Relaxed structures from a DFT study of the N vacancy at the threading edge (a-type) dislocation in GaN (P63mc)

They can include metastable forms and reference structures, such as a clean host or a free molecule. Learned potentials proposed many of the starting structures, and made any amorphous part.

The defect in the perfect supercell (Ga336N335, charge +1), relaxed in r2SCAN:
671
Lattice="17.5099 -19.2996 0 20.6935 19.2996 0 0 0 10.3674" pbc="T T T"
Ga 17.509 -17.473 0.007
Ga 15.911 -14.701 0.006
Ga 19.114 -14.697 0.008
Ga 22.289 -14.7 0.003
Ga 14.321 -11.948 0.003
Ga 17.51 -11.938 0.007
Ga 20.7 -11.946 0.003
Ga 1.589 -0.924 0.003
Ga 36.614 -0.924 0.003
Ga 3.192 1.833 0.007
Ga 35.011 1.833 0.006
Ga 33.426 4.599 0.003
N 17.51 -17.448 1.945
N 15.93 -14.711 1.944
N 19.09 -14.711 1.945
N 11.146 -11.949 1.95
N 23.874 -11.95 1.95
N 9.553 -9.192 1.948
N 12.737 -9.193 1.949
N 22.283 -9.193 1.949
N 25.467 -9.192 1.948
N 7.96 -6.434 1.948
N 11.144 -6.435 1.948
N 14.327 -6.434 1.948
N 17.51 -6.434 1.948
N 20.693 -6.434 1.948
N 23.876 -6.435 1.947
N 27.06 -6.434 1.947
N 30.244 -6.433 1.947
N 6.367 -3.676 1.949
N 9.551 -3.677 1.948
N 12.734 -3.677 1.947
N 15.918 -3.677 1.947
N 19.102 -3.677 1.947
N 22.285 -3.677 1.946
N 25.469 -3.677 1.946
N 28.653 -3.676 1.947
N 31.837 -3.675 1.948
N 7.958 -0.919 1.949
N 11.142 -0.919 1.947
N 14.326 -0.919 1.946
N 17.51 -0.919 1.946
N 20.694 -0.919 1.946
N 23.877 -0.919 1.946
N 27.061 -0.919 1.947
N 30.245 -0.919 1.948
N 9.55 1.838 1.948
N 12.734 1.838 1.947
N 15.918 1.838 1.946
N 19.102 1.838 1.945
N 22.286 1.838 1.946
N 25.47 1.838 1.946
N 28.654 1.838 1.948
N 7.955 4.594 1.949
N 11.14 4.595 1.947
N 14.325 4.595 1.946
N 17.51 4.596 1.945
N 20.694 4.596 1.945
N 23.878 4.596 1.946
N 27.063 4.595 1.947
N 30.248 4.595 1.949
N 9.549 7.351 1.948
N 12.733 7.352 1.946
N 15.918 7.353 1.946
N 19.102 7.353 1.946
N 22.286 7.353 1.946
N 25.47 7.353 1.947
N 28.655 7.352 1.948
N 11.142 10.109 1.947
N 14.326 10.11 1.946
N 17.51 10.111 1.946
N 20.694 10.111 1.946
N 23.878 10.111 1.947
N 27.062 10.11 1.947
N 15.919 12.868 1.947
N 19.102 12.869 1.948
N 22.285 12.869 1.948
N 25.469 12.868 1.948
N 17.511 15.627 1.949
N 20.694 15.627 1.95
N 23.876 15.627 1.949
N 22.279 -14.706 1.953
N 14.331 -11.952 1.953
N 20.689 -11.953 1.953
N 17.51 -11.948 1.955
N 15.919 -9.192 1.951
N 19.101 -9.192 1.951
N 1.59 -0.913 1.953
N 4.775 -0.918 1.951
N 33.429 -0.918 1.95
N 36.614 -0.913 1.953
N 3.184 1.838 1.956
N 6.366 1.838 1.951
N 31.838 1.838 1.95
N 35.02 1.838 1.955
N 33.434 4.594 1.953
Ga 14.32 -15.629 2.593
Ga 17.51 -15.624 2.609
Ga 20.7 -15.629 2.594
Ga 12.732 -12.865 2.592
Ga 15.919 -12.859 2.593
Ga 19.1 -12.858 2.594
Ga 22.288 -12.865 2.593
Ga 11.142 -10.108 2.588
Ga 14.326 -10.106 2.59
Ga 17.51 -10.101 2.592
Ga 20.694 -10.106 2.59
Ga 23.878 -10.108 2.588
Ga 27.061 -10.109 2.586
Ga 9.551 -7.352 2.587
Ga 12.735 -7.351 2.587
Ga 22.285 -7.351 2.587
Ga 25.469 -7.352 2.586
Ga 28.652 -7.353 2.585
Ga 15.918 -7.348 2.588
Ga 19.102 -7.348 2.588
Ga 4.777 -4.596 2.587
Ga 7.961 -4.596 2.587
Ga 11.144 -4.595 2.586
Ga 14.327 -4.593 2.586
Ga 17.51 -4.593 2.586
Ga 20.694 -4.593 2.586
Ga 23.877 -4.595 2.585
Ga 27.06 -4.596 2.585
Ga 30.243 -4.596 2.586
Ga 3.187 -1.84 2.59
Ga 6.371 -1.841 2.588
Ga 9.553 -1.839 2.587
Ga 12.736 -1.838 2.586
Ga 15.919 -1.837 2.585
Ga 19.102 -1.837 2.585
Ga 22.285 -1.837 2.585
Ga 25.468 -1.838 2.585
Ga 28.65 -1.839 2.586
Ga 31.833 -1.841 2.588
Ga 35.017 -1.84 2.59
Ga 1.599 0.916 2.594
Ga 4.783 0.914 2.592
Ga 7.963 0.917 2.588
Ga 11.145 0.919 2.586
Ga 14.327 0.92 2.585
Ga 17.51 0.92 2.584
Ga 20.693 0.92 2.584
Ga 23.876 0.919 2.584
Ga 27.059 0.918 2.586
Ga 30.24 0.917 2.588
Ga 33.42 0.915 2.592
Ga 36.604 0.916 2.594
Ga 6.371 3.675 2.59
Ga 9.553 3.676 2.587
Ga 12.735 3.676 2.585
Ga 15.918 3.677 2.584
Ga 19.102 3.677 2.584
Ga 22.285 3.676 2.584
Ga 25.468 3.676 2.585
Ga 28.651 3.676 2.587
Ga 31.833 3.674 2.59
Ga 7.961 6.433 2.588
Ga 11.144 6.433 2.586
Ga 14.327 6.433 2.584
Ga 17.51 6.433 2.584
Ga 20.694 6.433 2.584
Ga 23.877 6.433 2.585
Ga 27.06 6.433 2.586
Ga 30.243 6.433 2.588
Ga 12.735 9.19 2.585
Ga 15.918 9.19 2.585
Ga 19.102 9.19 2.585
Ga 22.285 9.19 2.585
Ga 25.469 9.19 2.586
Ga 28.652 9.191 2.586
Ga 14.326 11.947 2.585
Ga 17.51 11.946 2.586
Ga 20.694 11.946 2.586
Ga 23.877 11.947 2.586
Ga 27.061 11.947 2.586
Ga 15.917 14.703 2.587
Ga 19.101 14.703 2.588
Ga 22.286 14.703 2.588
Ga 20.694 17.458 2.593
N 14.332 -15.622 4.547
N 20.688 -15.622 4.547
N 12.736 -12.868 4.545
N 15.919 -12.872 4.547
N 19.1 -12.872 4.547
N 22.283 -12.868 4.545
N 11.144 -10.11 4.541
N 14.328 -10.112 4.543
N 17.51 -10.111 4.544
N 20.692 -10.112 4.543
N 23.876 -10.111 4.541
N 27.06 -10.11 4.539
N 9.552 -7.353 4.54
N 12.736 -7.354 4.54
N 15.918 -7.354 4.541
N 19.101 -7.354 4.541
N 22.284 -7.354 4.54
N 25.468 -7.353 4.539
N 28.652 -7.352 4.539
N 4.775 -4.594 4.54
N 7.959 -4.595 4.54
N 11.143 -4.596 4.54
N 14.326 -4.596 4.539
N 17.51 -4.596 4.539
N 20.693 -4.596 4.539
N 23.877 -4.596 4.538
N 27.06 -4.596 4.539
N 30.244 -4.595 4.539
N 3.182 -1.835 4.543
N 6.367 -1.837 4.541
N 9.551 -1.838 4.54
N 12.734 -1.838 4.539
N 15.918 -1.838 4.538
N 19.102 -1.838 4.538
N 22.285 -1.838 4.538
N 25.469 -1.838 4.538
N 28.653 -1.838 4.539
N 31.837 -1.837 4.541
N 35.021 -1.835 4.543
N 1.588 0.923 4.547
N 4.774 0.92 4.544
N 7.958 0.919 4.541
N 11.142 0.919 4.539
N 14.326 0.919 4.538
N 17.51 0.919 4.537
N 20.694 0.919 4.537
N 23.878 0.919 4.538
N 27.061 0.919 4.539
N 30.245 0.919 4.541
N 33.429 0.92 4.544
N 36.616 0.923 4.547
N 6.364 3.676 4.543
N 9.549 3.676 4.54
N 12.733 3.676 4.538
N 15.918 3.677 4.537
N 19.102 3.677 4.537
N 22.286 3.677 4.537
N 25.47 3.676 4.538
N 28.655 3.676 4.54
N 31.84 3.676 4.543
N 7.957 6.432 4.541
N 11.142 6.433 4.539
N 14.326 6.434 4.538
N 17.51 6.434 4.537
N 20.694 6.434 4.537
N 23.878 6.434 4.538
N 27.062 6.433 4.539
N 30.246 6.433 4.541
N 12.734 9.191 4.538
N 15.918 9.191 4.538
N 19.102 9.191 4.538
N 22.286 9.191 4.538
N 25.47 9.191 4.539
N 28.654 9.19 4.54
N 14.326 11.948 4.539
N 17.51 11.949 4.539
N 20.694 11.949 4.539
N 23.877 11.949 4.539
N 27.061 11.948 4.54
N 15.919 14.706 4.54
N 19.102 14.707 4.541
N 22.285 14.706 4.541
N 20.694 17.464 4.545
N 17.51 -15.624 4.557
Ga 17.51 -17.465 5.183
Ga 15.915 -14.703 5.183
Ga 19.104 -14.703 5.183
Ga 22.29 -14.703 5.182
Ga 11.139 -11.946 5.181
Ga 14.322 -11.944 5.182
Ga 17.51 -11.942 5.182
Ga 20.698 -11.944 5.182
Ga 23.881 -11.945 5.181
Ga 9.549 -9.19 5.179
Ga 12.733 -9.189 5.18
Ga 15.917 -9.186 5.181
Ga 19.103 -9.186 5.181
Ga 22.287 -9.188 5.18
Ga 25.47 -9.189 5.178
Ga 7.959 -6.434 5.178
Ga 11.143 -6.433 5.178
Ga 14.326 -6.431 5.179
Ga 17.51 -6.43 5.179
Ga 20.694 -6.431 5.178
Ga 23.878 -6.432 5.178
Ga 27.061 -6.433 5.177
Ga 30.244 -6.434 5.177
Ga 6.369 -3.678 5.179
Ga 9.552 -3.677 5.178
Ga 12.735 -3.675 5.178
Ga 15.918 -3.674 5.178
Ga 19.102 -3.674 5.177
Ga 22.285 -3.675 5.177
Ga 25.468 -3.676 5.177
Ga 28.651 -3.677 5.178
Ga 31.835 -3.678 5.178
Ga 1.592 -0.924 5.182
Ga 4.779 -0.922 5.181
Ga 7.962 -0.92 5.179
Ga 11.144 -0.919 5.178
Ga 14.327 -0.918 5.177
Ga 17.51 -0.918 5.176
Ga 20.694 -0.918 5.176
Ga 23.877 -0.919 5.176
Ga 27.059 -0.919 5.177
Ga 30.242 -0.92 5.179
Ga 33.425 -0.922 5.181
Ga 36.611 -0.924 5.182
Ga 3.188 1.835 5.182
Ga 6.372 1.837 5.181
Ga 9.553 1.838 5.179
Ga 12.736 1.838 5.177
Ga 15.919 1.839 5.176
Ga 19.102 1.839 5.176
Ga 22.285 1.839 5.176
Ga 25.468 1.838 5.177
Ga 28.65 1.838 5.178
Ga 31.832 1.837 5.181
Ga 35.015 1.835 5.182
Ga 7.962 4.596 5.18
Ga 11.144 4.596 5.178
Ga 14.327 4.596 5.176
Ga 17.51 4.595 5.176
Ga 20.694 4.595 5.176
Ga 23.877 4.595 5.176
Ga 27.059 4.595 5.178
Ga 30.242 4.596 5.179
Ga 33.423 4.597 5.182
Ga 9.553 7.353 5.178
Ga 12.736 7.353 5.177
Ga 15.918 7.352 5.176
Ga 19.102 7.352 5.176
Ga 22.285 7.352 5.176
Ga 25.468 7.352 5.177
Ga 28.651 7.353 5.178
Ga 11.143 10.109 5.177
Ga 14.327 10.109 5.177
Ga 17.51 10.109 5.177
Ga 20.693 10.108 5.177
Ga 23.877 10.109 5.177
Ga 27.06 10.109 5.178
Ga 15.918 12.865 5.178
Ga 19.101 12.864 5.178
Ga 22.285 12.864 5.178
Ga 25.469 12.865 5.178
Ga 17.509 15.621 5.179
Ga 20.693 15.619 5.18
Ga 23.878 15.621 5.18
N 22.28 -14.706 7.137
N 14.33 -11.951 7.137
N 20.69 -11.951 7.137
N 11.146 -11.949 7.134
N 17.51 -11.948 7.136
N 23.874 -11.949 7.134
N 9.552 -9.191 7.132
N 12.736 -9.193 7.134
N 15.918 -9.192 7.134
N 19.101 -9.192 7.134
N 22.283 -9.193 7.133
N 25.467 -9.192 7.132
N 7.96 -6.433 7.132
N 11.144 -6.435 7.132
N 14.327 -6.434 7.132
N 17.51 -6.434 7.132
N 20.693 -6.434 7.132
N 23.876 -6.435 7.131
N 27.06 -6.434 7.131
N 30.244 -6.433 7.131
N 6.367 -3.676 7.132
N 9.551 -3.677 7.132
N 12.734 -3.677 7.131
N 15.918 -3.677 7.131
N 19.102 -3.677 7.13
N 22.285 -3.677 7.13
N 25.469 -3.677 7.13
N 28.653 -3.676 7.131
N 31.837 -3.675 7.132
N 1.59 -0.914 7.137
N 4.775 -0.918 7.135
N 7.958 -0.919 7.133
N 11.142 -0.919 7.131
N 14.326 -0.919 7.13
N 17.51 -0.919 7.13
N 20.694 -0.919 7.13
N 23.877 -0.919 7.13
N 27.061 -0.919 7.131
N 30.245 -0.919 7.132
N 33.429 -0.918 7.134
N 36.613 -0.914 7.137
N 3.183 1.838 7.136
N 6.366 1.838 7.135
N 9.55 1.838 7.132
N 12.734 1.838 7.13
N 15.918 1.838 7.129
N 19.102 1.838 7.129
N 22.286 1.838 7.129
N 25.47 1.838 7.13
N 28.654 1.838 7.132
N 31.837 1.838 7.134
N 35.02 1.838 7.136
N 7.956 4.595 7.133
N 11.141 4.595 7.131
N 14.325 4.595 7.13
N 17.51 4.596 7.129
N 20.694 4.596 7.129
N 23.878 4.596 7.13
N 27.063 4.595 7.131
N 30.248 4.595 7.133
N 33.433 4.594 7.137
N 9.549 7.352 7.132
N 12.733 7.352 7.13
N 15.918 7.353 7.13
N 19.102 7.353 7.129
N 22.286 7.353 7.13
N 25.47 7.353 7.13
N 28.654 7.352 7.132
N 11.142 10.109 7.131
N 14.326 10.11 7.13
N 17.51 10.111 7.13
N 20.694 10.111 7.13
N 23.878 10.11 7.131
N 27.062 10.11 7.131
N 15.919 12.868 7.131
N 19.102 12.869 7.132
N 22.285 12.869 7.132
N 25.469 12.868 7.132
N 17.511 15.626 7.133
N 20.694 15.627 7.134
N 23.876 15.626 7.134
N 17.51 -17.456 7.158
N 15.923 -14.708 7.157
N 19.096 -14.708 7.158
Ga 17.509 -15.624 7.742
Ga 14.316 -15.63 7.773
Ga 20.703 -15.63 7.773
Ga 12.732 -12.865 7.773
Ga 15.919 -12.855 7.773
Ga 19.101 -12.855 7.773
Ga 22.288 -12.865 7.773
Ga 11.142 -10.108 7.771
Ga 14.326 -10.106 7.772
Ga 17.51 -10.102 7.772
Ga 20.694 -10.106 7.772
Ga 23.878 -10.108 7.771
Ga 27.062 -10.109 7.77
Ga 9.551 -7.352 7.77
Ga 12.735 -7.351 7.771
Ga 22.285 -7.351 7.77
Ga 25.469 -7.352 7.77
Ga 28.652 -7.353 7.769
Ga 15.918 -7.348 7.771
Ga 19.102 -7.348 7.771
Ga 4.777 -4.596 7.771
Ga 7.961 -4.596 7.77
Ga 11.144 -4.595 7.77
Ga 14.327 -4.593 7.77
Ga 17.51 -4.593 7.77
Ga 20.694 -4.593 7.769
Ga 23.877 -4.595 7.769
Ga 27.06 -4.596 7.769
Ga 30.243 -4.596 7.769
Ga 3.186 -1.841 7.772
Ga 6.371 -1.84 7.771
Ga 9.553 -1.839 7.77
Ga 12.736 -1.838 7.769
Ga 15.919 -1.837 7.769
Ga 19.102 -1.837 7.768
Ga 22.285 -1.837 7.768
Ga 25.468 -1.838 7.769
Ga 28.65 -1.839 7.77
Ga 31.833 -1.841 7.771
Ga 35.017 -1.841 7.772
Ga 1.602 0.914 7.773
Ga 4.782 0.915 7.772
Ga 7.963 0.917 7.771
Ga 11.145 0.919 7.77
Ga 14.327 0.92 7.769
Ga 17.51 0.92 7.768
Ga 20.693 0.92 7.768
Ga 23.876 0.919 7.768
Ga 27.059 0.918 7.769
Ga 30.24 0.917 7.771
Ga 33.421 0.915 7.772
Ga 36.601 0.914 7.773
Ga 6.371 3.675 7.772
Ga 9.553 3.676 7.77
Ga 12.735 3.676 7.769
Ga 15.918 3.677 7.768
Ga 19.102 3.677 7.768
Ga 22.285 3.676 7.768
Ga 25.468 3.676 7.769
Ga 28.651 3.675 7.77
Ga 31.833 3.675 7.772
Ga 7.961 6.434 7.771
Ga 11.144 6.433 7.769
Ga 14.327 6.433 7.768
Ga 17.51 6.433 7.768
Ga 20.694 6.433 7.768
Ga 23.877 6.433 7.768
Ga 27.06 6.433 7.769
Ga 30.242 6.434 7.771
Ga 12.735 9.19 7.769
Ga 15.918 9.19 7.768
Ga 19.102 9.19 7.768
Ga 22.285 9.19 7.769
Ga 25.469 9.19 7.769
Ga 28.652 9.191 7.77
Ga 14.326 11.947 7.769
Ga 17.509 11.946 7.769
Ga 20.693 11.946 7.77
Ga 23.877 11.947 7.77
Ga 27.061 11.947 7.77
Ga 15.917 14.703 7.77
Ga 19.101 14.702 7.771
Ga 22.286 14.702 7.771
Ga 20.693 17.458 7.773
N 14.348 -15.628 9.728
N 20.672 -15.628 9.729
N 12.741 -12.87 9.727
N 15.933 -12.884 9.729
N 19.087 -12.883 9.728
N 22.279 -12.87 9.727
N 11.146 -10.112 9.725
N 14.332 -10.119 9.726
N 17.51 -10.114 9.726
N 20.688 -10.118 9.726
N 23.874 -10.112 9.725
N 27.059 -10.11 9.723
N 9.552 -7.353 9.724
N 12.737 -7.356 9.724
N 15.919 -7.355 9.725
N 19.101 -7.355 9.724
N 22.283 -7.356 9.724
N 25.467 -7.354 9.723
N 28.652 -7.352 9.722
N 4.774 -4.591 9.724
N 7.959 -4.595 9.724
N 11.143 -4.597 9.723
N 14.327 -4.597 9.723
N 17.51 -4.596 9.723
N 20.693 -4.597 9.723
N 23.876 -4.597 9.722
N 27.06 -4.596 9.722
N 30.245 -4.594 9.723
N 3.179 -1.828 9.726
N 6.366 -1.837 9.725
N 9.55 -1.838 9.723
N 12.734 -1.839 9.723
N 15.918 -1.839 9.722
N 19.102 -1.839 9.722
N 22.285 -1.839 9.722
N 25.469 -1.839 9.722
N 28.653 -1.838 9.723
N 31.838 -1.836 9.724
N 35.025 -1.828 9.726
N 1.584 0.941 9.729
N 4.771 0.921 9.727
N 7.957 0.919 9.725
N 11.141 0.919 9.723
N 14.326 0.919 9.722
N 17.51 0.919 9.721
N 20.694 0.919 9.721
N 23.878 0.919 9.722
N 27.062 0.919 9.723
N 30.247 0.92 9.724
N 33.432 0.921 9.726
N 36.618 0.94 9.728
N 6.356 3.675 9.726
N 9.546 3.676 9.724
N 12.732 3.676 9.722
N 15.917 3.677 9.721
N 19.102 3.677 9.721
N 22.286 3.677 9.721
N 25.471 3.676 9.722
N 28.657 3.676 9.724
N 31.847 3.675 9.726
N 7.955 6.432 9.725
N 11.141 6.433 9.723
N 14.325 6.434 9.722
N 17.51 6.434 9.721
N 20.694 6.434 9.721
N 23.878 6.434 9.722
N 27.063 6.433 9.723
N 30.248 6.432 9.725
N 12.734 9.191 9.722
N 15.918 9.191 9.722
N 19.102 9.192 9.722
N 22.286 9.192 9.722
N 25.47 9.191 9.723
N 28.654 9.19 9.723
N 14.327 11.949 9.722
N 17.51 11.95 9.723
N 20.694 11.95 9.723
N 23.877 11.95 9.723
N 27.061 11.949 9.723
N 15.92 14.709 9.724
N 19.102 14.709 9.725
N 22.285 14.709 9.725
N 20.694 17.469 9.727
Ga 11.14 -11.946 10.365
Ga 23.88 -11.946 10.364
Ga 9.55 -9.19 10.362
Ga 12.735 -9.191 10.364
Ga 15.918 -9.187 10.365
Ga 19.102 -9.186 10.366
Ga 22.286 -9.19 10.364
Ga 25.47 -9.19 10.362
Ga 7.959 -6.434 10.362
Ga 11.143 -6.434 10.362
Ga 14.326 -6.432 10.363
Ga 17.51 -6.431 10.363
Ga 20.694 -6.431 10.362
Ga 23.877 -6.433 10.361
Ga 27.061 -6.433 10.361
Ga 30.244 -6.434 10.361
Ga 6.369 -3.677 10.363
Ga 9.552 -3.677 10.362
Ga 12.735 -3.676 10.361
Ga 15.918 -3.675 10.361
Ga 19.102 -3.675 10.361
Ga 22.285 -3.675 10.361
Ga 25.468 -3.676 10.361
Ga 28.651 -3.677 10.361
Ga 31.835 -3.677 10.362
Ga 4.779 -0.921 10.366
Ga 7.961 -0.92 10.363
Ga 11.144 -0.919 10.362
Ga 14.327 -0.918 10.361
Ga 17.51 -0.918 10.36
Ga 20.694 -0.918 10.36
Ga 23.877 -0.919 10.36
Ga 27.059 -0.92 10.361
Ga 30.242 -0.92 10.363
Ga 33.424 -0.921 10.365
Ga 6.371 1.836 10.366
Ga 9.553 1.838 10.363
Ga 12.735 1.838 10.361
Ga 15.919 1.839 10.36
Ga 19.102 1.839 10.359
Ga 22.285 1.839 10.36
Ga 25.468 1.838 10.36
Ga 28.651 1.838 10.362
Ga 31.832 1.836 10.365
Ga 7.959 4.595 10.364
Ga 11.143 4.595 10.361
Ga 14.326 4.596 10.36
Ga 17.51 4.596 10.359
Ga 20.694 4.596 10.36
Ga 23.877 4.595 10.36
Ga 27.061 4.595 10.361
Ga 30.244 4.595 10.363
Ga 9.552 7.353 10.362
Ga 12.735 7.352 10.36
Ga 15.918 7.352 10.36
Ga 19.102 7.352 10.36
Ga 22.285 7.352 10.36
Ga 25.469 7.352 10.361
Ga 28.652 7.352 10.362
Ga 11.143 10.109 10.361
Ga 14.327 10.109 10.36
Ga 17.51 10.109 10.36
Ga 20.694 10.109 10.361
Ga 23.877 10.109 10.361
Ga 27.06 10.109 10.361
Ga 15.918 12.866 10.361
Ga 19.102 12.865 10.362
Ga 22.285 12.865 10.362
Ga 25.469 12.866 10.362
Ga 17.51 15.623 10.363
Ga 20.694 15.62 10.364
Ga 23.877 15.623 10.364
